Relaxed point defects in NaYTe2 (R-3m)

Each is one defect in a periodic cell, named by the atoms that it adds and removes. Nearby atoms may have rearranged, and its site needn't be the most stable one. Unless it was free, the lattice is the bulk crystal's, which may come from another functional.

Y in place of one Te atom (Na12Te23Y13, charge +5), relaxed in r2SCAN+rVV10:
48
Lattice="-8.8038 2.5414 -7.4249 -2.201 -8.895 -7.4249 -11.0048 1.2707 7.4249" pbc="T T T"
Y -11.021 -3.52 -11.436
Te -6.714 -6.463 -9.378
Te -13.103 -2.587 -9.411
Te -8.955 -2.583 -9.382
Na -13.97 -4.745 -7.504
Na -11 -1.181 -7.472
Na -17.661 -5.051 -7.449
Na -8.052 -4.647 -7.424
Y -10.948 -6.318 -7.127
Te -8.877 -7.582 -5.594
Te -11.004 -3.894 -5.588
Te -13.37 -0.096 -5.622
Te -4.374 -7.639 -5.473
Te -8.803 0.035 -5.471
Te -19.903 -3.863 -5.407
Te -15.57 -3.767 -5.37
Te -6.408 -3.702 -5.344
Y -11.264 1.123 -4.039
Y -6.36 1.116 -4.008
Y -15.416 -6.303 -3.693
Y -6.523 -6.3 -3.748
Y -13.34 -2.55 -3.711
Y -8.714 -2.5 -3.75
Y -15.482 1.16 -3.712
Y -17.724 -2.608 -3.613
Y -4.267 -2.463 -3.644
Y -10.981 -6.341 -3.468
Te -11.013 -1.234 -2.128
Te -13.183 2.511 -2.127
Te -13.219 -5.045 -1.965
Te -8.74 -5.047 -1.987
Te -6.591 -1.16 -1.99
Te -2.083 -1.202 -1.973
Te -17.584 2.508 -1.964
Te -15.467 -1.305 -1.938
Na -13.185 0.016 -0.232
Na -6.653 -3.84 -0.07
Na -8.89 -0.822 -0.072
Na -13.192 -7.619 -0.005
Na -11.004 -3.867 -0.027
Na -15.383 -3.819 -0.006
Na -17.604 0.024 0.001
Na -4.324 -0.043 -0.045
Te -13.153 -2.351 1.829
Te -15.218 1.227 1.831
Te -10.884 1.345 1.805
Te -8.848 -2.701 2.055
Y -10.969 -1.302 3.73

Y in place of one Te atom (Na12Te23Y13, charge -1), loosely relaxed in r2SCAN+rVV10:
48
Lattice="-8.8038 2.5414 -7.4249 -2.201 -8.895 -7.4249 -11.0048 1.2707 7.4249" pbc="T T T"
Y -11.041 -3.823 -11.376
Te -8.949 -2.773 -9.35
Te -13.172 -2.663 -9.368
Te -6.884 -6.361 -9.346
Y -10.167 -5.848 -8.881
Na -17.589 -5.123 -7.482
Na -11.076 -1.307 -7.449
Na -13.493 -5.079 -7.339
Na -8.265 -4.78 -6.893
Te -19.782 -3.798 -5.652
Te -8.886 -7.573 -5.584
Te -4.499 -7.603 -5.591
Te -11.002 -3.908 -5.594
Te -8.837 -0.093 -5.595
Te -15.486 -3.816 -5.454
Te -13.188 0.01 -5.498
Te -6.362 -3.67 -5.305
Y -6.639 1.245 -3.943
Y -13.236 -2.551 -3.792
Y -15.432 1.251 -3.79
Y -10.893 1.337 -3.782
Y -11.086 -6.4 -3.737
Y -15.504 -6.35 -3.663
Y -6.595 -6.329 -3.72
Y -17.718 -2.602 -3.73
Y -8.782 -2.543 -3.721
Y -4.296 -2.484 -3.533
Te -13.185 2.514 -2.054
Te -8.837 -5.104 -2.013
Te -13.233 -5.048 -1.987
Te -15.443 -1.291 -2.028
Te -11.022 -1.238 -2.05
Te -17.597 2.497 -1.986
Te -6.695 -1.18 -1.943
Te -2.146 -1.235 -1.839
Na -11.022 -3.776 -0.06
Na -6.612 -3.814 -0.061
Na -13.222 -0.003 -0.072
Na -13.17 -7.602 -0.019
Na -15.391 -3.772 -0.042
Na -17.565 -0.004 -0.037
Na -4.476 -0.039 -0.024
Na -8.943 -0.235 0.083
Te -13.226 -2.465 1.941
Te -15.357 1.221 1.949
Te -8.848 -2.602 1.972
Te -11.057 1.244 1.967
Y -11.056 -1.354 3.76

Y in place of one Te atom (Na12Te23Y13, charge +2, atomic moments summing to 0.6 μB), loosely relaxed in r2SCAN+rVV10:
48
Lattice="-8.8038 2.5414 -7.4249 -2.201 -8.895 -7.4249 -11.0048 1.2707 7.4249" pbc="T T T"
Y -11.024 -3.834 -11.132
Te -6.586 -6.428 -9.37
Te -13.201 -2.512 -9.417
Te -8.862 -2.502 -9.366
Na -13.885 -4.72 -7.552
Na -17.706 -5.06 -7.465
Na -8.155 -4.726 -7.487
Na -11.019 -1.166 -7.463
Y -11.021 -6.344 -7.396
Te -8.84 -7.618 -5.681
Te -11.022 -3.834 -5.67
Te -4.395 -7.628 -5.461
Te -13.191 0.012 -5.482
Te -8.803 0.017 -5.457
Te -19.851 -3.835 -5.398
Te -15.538 -3.76 -5.414
Te -6.469 -3.732 -5.418
Y -15.396 -6.322 -3.752
Y -10.986 -6.344 -3.769
Y -6.588 -6.315 -3.773
Y -13.264 -2.543 -3.759
Y -8.762 -2.541 -3.767
Y -15.443 1.223 -3.765
Y -4.291 -2.477 -3.724
Y -10.992 1.281 -3.733
Y -6.628 1.267 -3.7
Y -17.678 -2.583 -3.615
Te -11.027 -1.3 -2.058
Te -13.251 2.539 -2.067
Te -13.19 -5.073 -2.028
Te -8.789 -5.074 -2.022
Te -15.417 -1.276 -1.977
Te -6.573 -1.286 -1.985
Te -2.104 -1.215 -2.016
Te -17.595 2.548 -2.027
Na -8.818 -0.753 -0.114
Na -13.268 -0.033 -0.078
Na -13.169 -7.6 -0.015
Na -11.031 -3.899 -0.038
Na -15.319 -3.829 -0.014
Na -6.586 -3.811 -0.02
Na -4.321 -0.062 -0.04
Na -17.582 0.079 -0.012
Te -10.98 1.286 1.76
Te -8.827 -2.683 2.011
Te -13.167 -2.566 1.966
Te -15.41 1.32 1.967
Y -10.972 -1.283 3.68

Y in place of one Te atom (Na12Te23Y13, charge +4, atomic moments summing to 0.4 μB), relaxed in r2SCAN+rVV10:
48
Lattice="-8.8038 2.5414 -7.4249 -2.201 -8.895 -7.4249 -11.0048 1.2707 7.4249" pbc="T T T"
Y -11.024 -3.662 -11.285
Te -6.646 -6.439 -9.372
Te -13.157 -2.549 -9.396
Te -8.903 -2.538 -9.378
Na -13.924 -4.753 -7.514
Na -11 -1.174 -7.471
Na -17.678 -5.065 -7.441
Na -8.085 -4.666 -7.444
Y -10.956 -6.323 -7.285
Te -8.87 -7.578 -5.648
Te -11 -3.891 -5.642
Te -13.269 -0.034 -5.552
Te -4.386 -7.638 -5.461
Te -8.808 0.028 -5.46
Te -19.886 -3.854 -5.41
Te -15.558 -3.755 -5.401
Te -6.432 -3.712 -5.366
Y -11.146 1.192 -3.87
Y -6.479 1.185 -3.862
Y -6.543 -6.307 -3.753
Y -8.732 -2.509 -3.754
Y -15.419 -6.311 -3.74
Y -13.311 -2.539 -3.745
Y -4.279 -2.469 -3.675
Y -15.46 1.181 -3.743
Y -10.979 -6.338 -3.568
Y -17.707 -2.598 -3.626
Te -11.031 -1.289 -2.086
Te -13.238 2.526 -2.086
Te -13.212 -5.06 -2.013
Te -8.764 -5.059 -2.002
Te -15.447 -1.295 -1.962
Te -6.584 -1.218 -1.975
Te -2.084 -1.204 -2.005
Te -17.591 2.528 -2.01
Na -8.872 -0.784 -0.09
Na -13.23 -0.021 -0.146
Na -13.193 -7.619 -0.006
Na -11.024 -3.885 -0.017
Na -15.352 -3.827 -0.003
Na -6.615 -3.808 -0.049
Na -4.309 -0.052 -0.048
Na -17.604 0.051 -0.011
Te -10.898 1.336 1.749
Te -13.171 -2.468 1.898
Te -15.326 1.264 1.895
Te -8.834 -2.696 2.027
Y -10.975 -1.299 3.687

Te in place of one Y atom (Na23Te47Y22, charge +1), relaxed in r2SCAN+rVV10:
92
Lattice="0 2.5414 14.8497 13.2057 -2.5414 7.4249 11.0048 11.4365 0" pbc="T T T"
Te 2.2 1.269 1.954
Te 8.81 5.079 1.953
Te 11.002 8.896 1.961
Y 4.399 2.541 3.716
Y 8.808 2.543 3.717
Y 6.604 6.355 3.708
Y 11.004 6.353 3.714
Y 13.21 10.166 3.711
Te 4.404 -0.003 5.471
Te 8.806 -0.016 5.48
Te 6.606 3.812 5.465
Te 11.006 3.81 5.464
Te 8.802 7.627 5.473
Te 13.212 7.623 5.47
Te 17.625 7.626 5.47
Te 11.004 11.435 5.463
Na 13.195 -2.529 7.447
Na 2.218 1.276 7.406
Na 6.599 1.285 7.424
Na 11.001 1.287 7.434
Na 15.403 1.277 7.43
Na 4.397 5.083 7.418
Na 8.809 5.071 7.416
Na 13.201 5.074 7.419
Na 17.613 5.073 7.426
Na 11.01 8.887 7.41
Na 15.431 8.88 7.391
Na 19.784 8.906 7.457
Te 10.992 -1.27 9.38
Te 8.799 2.541 9.393
Te 13.199 2.543 9.383
Te 17.604 2.544 9.385
Te 4.402 2.55 9.396
Te 6.6 6.354 9.371
Te 11.002 6.352 9.38
Te 15.401 6.366 9.368
Te 19.806 6.358 9.377
Te 8.858 10.197 9.421
Te 13.156 10.197 9.428
Te 17.589 10.166 9.377
Y 8.799 -0.001 11.141
Y 13.202 0 11.135
Y 2.214 3.847 11.142
Y 6.601 3.814 11.139
Y 11.003 3.811 11.133
Y 15.399 3.809 11.13
Y 8.785 7.59 11.129
Y 13.219 7.593 11.128
Y 17.607 7.624 11.137
Y 22.004 7.623 11.138
Te 11.004 11.438 11.135
Y 15.437 11.443 11.146
Te 11.002 8.952 12.838
Te 13.147 12.679 12.85
Te 6.594 1.28 12.906
Te 10.996 1.272 12.893
Te 15.396 1.273 12.894
Te 4.402 5.076 12.903
Te 8.811 5.088 12.899
Te 13.192 5.096 12.899
Te 17.596 5.08 12.882
Te 6.597 8.889 12.873
Te 15.398 8.896 12.882
Te 19.802 8.894 12.895
Na 13.2 2.555 14.813
Na 19.779 6.337 14.81
Na 6.6 6.365 14.846
Na 15.401 6.364 14.841
Na 21.997 10.178 14.827
Na 8.801 2.542 14.852
Na 4.426 2.556 14.89
Na 11.007 6.334 14.882
Na 8.791 10.155 14.863
Na 13.217 10.154 14.874
Na 17.611 10.154 14.851
Te 6.609 3.819 16.813
Te 11.019 3.797 16.804
Te 15.396 3.806 16.796
Te 13.211 7.626 16.809
Te 17.61 7.612 16.795
Te 15.411 11.433 16.804
Te 19.812 11.437 16.812
Te 13.206 -0.059 16.856
Y 19.775 8.891 18.55
Y 6.6 1.272 18.557
Y 10.988 1.3 18.567
Y 13.208 5.084 18.568
Y 17.604 5.077 18.559
Y 15.408 8.896 18.562
Te 13.203 2.541 20.315
Te 15.413 6.354 20.309
Te 22.059 10.134 20.267

Na in place of one Y atom (Na24Te46Y22, charge -2), relaxed in r2SCAN+rVV10:
92
Lattice="0 2.5414 14.8497 13.2057 -2.5414 7.4249 11.0048 11.4365 0" pbc="T T T"
Te 2.201 1.272 1.956
Te 8.796 5.094 1.958
Te 11.002 8.896 1.96
Y 4.399 2.543 3.712
Y 8.807 2.54 3.709
Y 6.607 6.359 3.717
Y 11.001 6.359 3.713
Y 13.201 10.166 3.714
Y 17.615 10.162 3.718
Te 4.398 0.004 5.466
Te 8.798 0.017 5.453
Te 6.601 3.817 5.469
Te 11.003 3.815 5.47
Te 8.804 7.626 5.474
Te 13.19 7.628 5.473
Te 17.596 7.627 5.459
Te 11.002 11.438 5.469
Na 6.597 1.265 7.424
Na 10.998 1.253 7.409
Na 15.414 1.268 7.418
Na 4.396 5.083 7.445
Na 8.799 5.08 7.438
Na 13.213 5.094 7.438
Na 17.607 5.095 7.423
Na 15.42 8.889 7.436
Na 19.794 8.905 7.418
Na 2.16 1.252 7.492
Na 11.009 8.937 7.506
Te 8.721 10.12 9.346
Te 13.295 10.118 9.337
Te 11.016 -1.274 9.381
Te 4.407 2.538 9.375
Te 8.812 2.538 9.382
Te 13.206 2.537 9.383
Te 17.614 2.544 9.385
Te 6.605 6.339 9.402
Te 11.005 6.339 9.381
Te 15.413 6.339 9.399
Te 19.813 6.353 9.385
Te 17.62 10.168 9.392
Y 8.804 -0.002 11.136
Y 13.205 -0.004 11.139
Y 2.168 3.751 11.134
Y 6.596 3.804 11.145
Y 11.005 3.817 11.149
Y 15.403 3.817 11.14
Y 17.602 7.632 11.131
Y 22.012 7.626 11.139
Y 8.837 7.688 11.14
Y 13.172 7.684 11.136
Na 11.01 11.428 11.14
Y 15.341 11.436 11.139
Te 6.617 1.253 12.878
Te 11.012 1.264 12.893
Te 15.412 1.265 12.891
Te 4.401 5.099 12.876
Te 8.795 5.075 12.876
Te 13.219 5.073 12.878
Te 17.607 5.085 12.894
Te 11.009 8.788 12.938
Te 6.595 8.9 12.9
Te 15.414 8.886 12.897
Te 19.813 8.893 12.891
Te 13.292 12.758 12.935
Na 8.804 2.54 14.843
Na 4.422 2.556 14.827
Na 10.998 6.331 14.837
Na 6.607 6.359 14.835
Na 8.844 10.19 14.778
Na 13.17 10.194 14.781
Na 11.001 13.926 14.775
Na 13.209 2.561 14.858
Na 19.795 6.348 14.88
Na 15.4 6.363 14.861
Na 22.045 10.144 14.928
Na 17.614 10.16 14.852
Te 13.205 0.104 16.763
Te 6.603 3.816 16.808
Te 10.993 3.821 16.821
Te 15.414 3.823 16.82
Te 13.196 7.632 16.811
Te 17.596 7.642 16.821
Te 15.401 11.44 16.809
Te 19.802 11.448 16.804
Y 11.04 1.213 18.563
Y 13.207 5.078 18.552
Y 17.614 5.09 18.554
Y 15.406 8.899 18.567
Y 19.876 8.898 18.563
Te 13.207 2.556 20.319
Te 15.401 6.355 20.321
Te 21.923 10.22 20.361
